Relaxed surfaces of IrSn2O6 (Cmmm)

Miller indices refer to the conventional cell with roughly a = 6.6 Å, b = 19.7 Å, c = 3.2 Å. A slab's termination, or an adsorbate's site, needn't be the most stable one. Unless it was free, the lattice is the bulk crystal's, which may come from another functional.

A (100) slab (6 Ir, 36 O and 12 Sn atoms), relaxed in RPBE:
54
Lattice="3.2364 0 0 0 20.342 0 0 0 23.6381" pbc="T T F"
O 0 3.27 7.06
O 0 17.072 7.06
O 0 10.171 7.391
O 1.618 5.579 8.08
O 1.618 14.763 8.08
Sn 1.618 3.34 8.264
Sn 1.618 17.002 8.264
O 1.618 8.141 8.365
O 1.618 12.201 8.365
O 1.618 1.181 8.517
Sn 0 6.814 8.457
Ir 1.618 10.171 8.545
Sn 0 13.528 8.457
O 1.618 19.161 8.517
Ir 0 0 8.666
O 0 3.497 9.722
O 0 16.845 9.722
O 0 10.171 9.817
O 0 6.828 10.495
O 0 13.514 10.495
O 0 0 10.599
Ir 1.618 0 11.819
O 1.618 2.042 11.819
Sn 0 3.396 11.819
O 1.618 4.754 11.819
Sn 1.618 6.809 11.819
O 1.618 8.932 11.819
Ir 0 10.171 11.819
O 1.618 11.41 11.819
Sn 1.618 13.533 11.819
O 1.618 15.588 11.819
Sn 0 16.946 11.819
O 1.618 18.3 11.819
O 0 0 13.039
O 0 6.828 13.143
O 0 13.514 13.143
O 0 10.171 13.821
O 0 3.497 13.916
O 0 16.845 13.916
Ir 0 0 14.972
O 1.618 1.181 15.121
Ir 1.618 10.171 15.093
O 1.618 19.161 15.121
Sn 0 6.814 15.181
Sn 0 13.528 15.181
O 1.618 8.141 15.273
O 1.618 12.201 15.273
Sn 1.618 3.34 15.374
Sn 1.618 17.002 15.374
O 1.618 5.579 15.558
O 1.618 14.763 15.558
O 0 10.171 16.247
O 0 3.27 16.578
O 0 17.072 16.578

A (100) slab with O added as an adsorbate (12 Ir, 73 O and 24 Sn atoms), relaxed in RPBE with the first 66 atoms held:
109
Lattice="6.4727 0 0 0 20.342 0 0 0 23.6381" pbc="T T F"
O 0 3.27 5.81
O 3.236 3.27 5.81
O 0 17.072 5.81
O 3.236 17.072 5.81
O 0 10.171 6.141
O 3.236 10.171 6.141
O 1.618 5.579 6.83
O 4.855 5.579 6.83
O 1.618 14.763 6.83
O 4.855 14.763 6.83
Sn 1.618 3.34 7.014
Sn 4.855 3.34 7.014
Sn 1.618 17.002 7.014
Sn 4.855 17.002 7.014
O 1.618 8.141 7.115
O 4.855 8.141 7.115
O 1.618 12.201 7.115
O 4.855 12.201 7.115
Sn 0 6.814 7.207
Sn 3.236 6.814 7.207
Sn 0 13.528 7.207
Sn 3.236 13.528 7.207
O 1.618 1.181 7.267
O 4.855 1.181 7.267
Ir 1.618 10.171 7.295
Ir 4.855 10.171 7.295
O 1.618 19.161 7.267
O 4.855 19.161 7.267
Ir 0 0 7.416
Ir 3.236 0 7.416
O 0 3.497 8.472
O 3.236 3.497 8.472
O 0 16.845 8.472
O 3.236 16.845 8.472
O 0 10.171 8.567
O 3.236 10.171 8.567
O 0 6.828 9.245
O 3.236 6.828 9.245
O 0 13.514 9.245
O 3.236 13.514 9.245
O 0 0 9.349
O 3.236 0 9.349
Ir 1.618 0 10.569
Ir 4.855 0 10.569
O 1.618 2.042 10.569
O 4.855 2.042 10.569
Sn 0 3.396 10.569
Sn 3.236 3.396 10.569
O 1.618 4.754 10.569
O 4.855 4.754 10.569
Sn 1.618 6.809 10.569
Sn 4.855 6.809 10.569
O 1.618 8.932 10.569
O 4.855 8.932 10.569
Ir 0 10.171 10.569
Ir 3.236 10.171 10.569
O 1.618 11.41 10.569
O 4.855 11.41 10.569
Sn 1.618 13.533 10.569
Sn 4.855 13.533 10.569
O 1.618 15.588 10.569
O 4.855 15.588 10.569
Sn 0 16.946 10.569
Sn 3.236 16.946 10.569
O 1.618 18.3 10.569
O 4.855 18.3 10.569
O 0 0 11.803
O 3.236 0 11.758
O 0 6.828 11.894
O 3.236 6.829 11.894
O 0 13.514 11.894
O 3.236 13.513 11.894
O 0 10.171 12.571
O 3.236 10.171 12.571
O 0 3.523 12.662
O 3.236 3.51 12.663
O 0 16.819 12.662
O 3.236 16.832 12.663
Ir 3.236 0 13.67
O 1.6 1.187 13.762
O 4.873 1.187 13.762
Ir 1.617 10.171 13.843
Ir 4.855 10.171 13.843
O 1.6 19.155 13.762
O 4.873 19.155 13.762
Ir 0 0 13.93
Sn 0 6.809 13.933
Sn 3.236 6.819 13.932
Sn 0 13.533 13.933
Sn 3.236 13.523 13.932
O 1.616 8.14 14.024
O 4.857 8.14 14.024
O 1.616 12.202 14.024
O 4.857 12.202 14.024
Sn 1.617 3.343 14.111
Sn 4.856 3.343 14.111
Sn 1.617 16.999 14.111
Sn 4.856 16.999 14.111
O 1.623 5.577 14.315
O 4.85 5.577 14.315
O 1.623 14.765 14.315
O 4.85 14.765 14.315
O 0 10.171 14.997
O 3.236 10.171 14.997
O 3.236 3.214 15.312
O 0 3.266 15.315
O 0 17.076 15.315
O 3.236 17.128 15.312
O 0 0 15.675

A (100) slab with Cl added as an adsorbate (1 Cl, 12 Ir, 72 O and 24 Sn atoms), relaxed in RPBE with the first 66 atoms held:
109
Lattice="6.4727 0 0 0 20.342 0 0 0 23.6381" pbc="T T F"
O 0 3.27 5.81
O 3.236 3.27 5.81
O 0 17.072 5.81
O 3.236 17.072 5.81
O 0 10.171 6.141
O 3.236 10.171 6.141
O 1.618 5.579 6.83
O 4.855 5.579 6.83
O 1.618 14.763 6.83
O 4.855 14.763 6.83
Sn 1.618 3.34 7.014
Sn 4.855 3.34 7.014
Sn 1.618 17.002 7.014
Sn 4.855 17.002 7.014
O 1.618 8.141 7.115
O 4.855 8.141 7.115
O 1.618 12.201 7.115
O 4.855 12.201 7.115
Sn 0 6.814 7.207
Sn 3.236 6.814 7.207
Sn 0 13.528 7.207
Sn 3.236 13.528 7.207
O 1.618 1.181 7.267
O 4.855 1.181 7.267
Ir 1.618 10.171 7.295
Ir 4.855 10.171 7.295
O 1.618 19.161 7.267
O 4.855 19.161 7.267
Ir 0 0 7.416
Ir 3.236 0 7.416
O 0 3.497 8.472
O 3.236 3.497 8.472
O 0 16.845 8.472
O 3.236 16.845 8.472
O 0 10.171 8.567
O 3.236 10.171 8.567
O 0 6.828 9.245
O 3.236 6.828 9.245
O 0 13.514 9.245
O 3.236 13.514 9.245
O 0 0 9.349
O 3.236 0 9.349
Ir 1.618 0 10.569
Ir 4.855 0 10.569
O 1.618 2.042 10.569
O 4.855 2.042 10.569
Sn 0 3.396 10.569
Sn 3.236 3.396 10.569
O 1.618 4.754 10.569
O 4.855 4.754 10.569
Sn 1.618 6.809 10.569
Sn 4.855 6.809 10.569
O 1.618 8.932 10.569
O 4.855 8.932 10.569
Ir 0 10.171 10.569
Ir 3.236 10.171 10.569
O 1.618 11.41 10.569
O 4.855 11.41 10.569
Sn 1.618 13.533 10.569
Sn 4.855 13.533 10.569
O 1.618 15.588 10.569
O 4.855 15.588 10.569
Sn 0 16.946 10.569
Sn 3.236 16.946 10.569
O 1.618 18.3 10.569
O 4.855 18.3 10.569
O 0 0 11.768
O 3.236 0 11.794
O 0 6.833 11.891
O 3.236 6.829 11.893
O 0 13.509 11.891
O 3.236 13.513 11.893
O 0 10.171 12.571
O 3.236 10.171 12.571
O 0 3.507 12.662
O 3.236 3.5 12.662
O 0 16.835 12.662
O 3.236 16.842 12.662
Ir 0 0 13.684
O 1.609 1.186 13.801
O 4.864 1.186 13.801
Ir 1.619 10.171 13.843
Ir 4.854 10.171 13.843
O 1.609 19.156 13.801
O 4.864 19.156 13.801
Ir 3.236 0 13.852
Sn 0 6.818 13.929
Sn 3.236 6.811 13.932
Sn 0 13.524 13.929
Sn 3.236 13.531 13.932
O 1.619 8.142 14.023
O 4.853 8.142 14.023
O 1.619 12.2 14.023
O 4.853 12.2 14.023
Sn 1.617 3.34 14.118
Sn 4.856 3.34 14.118
Sn 1.617 17.002 14.118
Sn 4.856 17.002 14.118
O 1.615 5.583 14.304
O 4.858 5.583 14.304
O 1.615 14.759 14.304
O 4.858 14.759 14.304
O 0 10.171 14.997
O 3.236 10.171 14.997
O 0 3.266 15.32
O 3.236 3.316 15.316
O 3.236 17.026 15.316
O 0 17.076 15.32
Cl 3.236 0 16.118
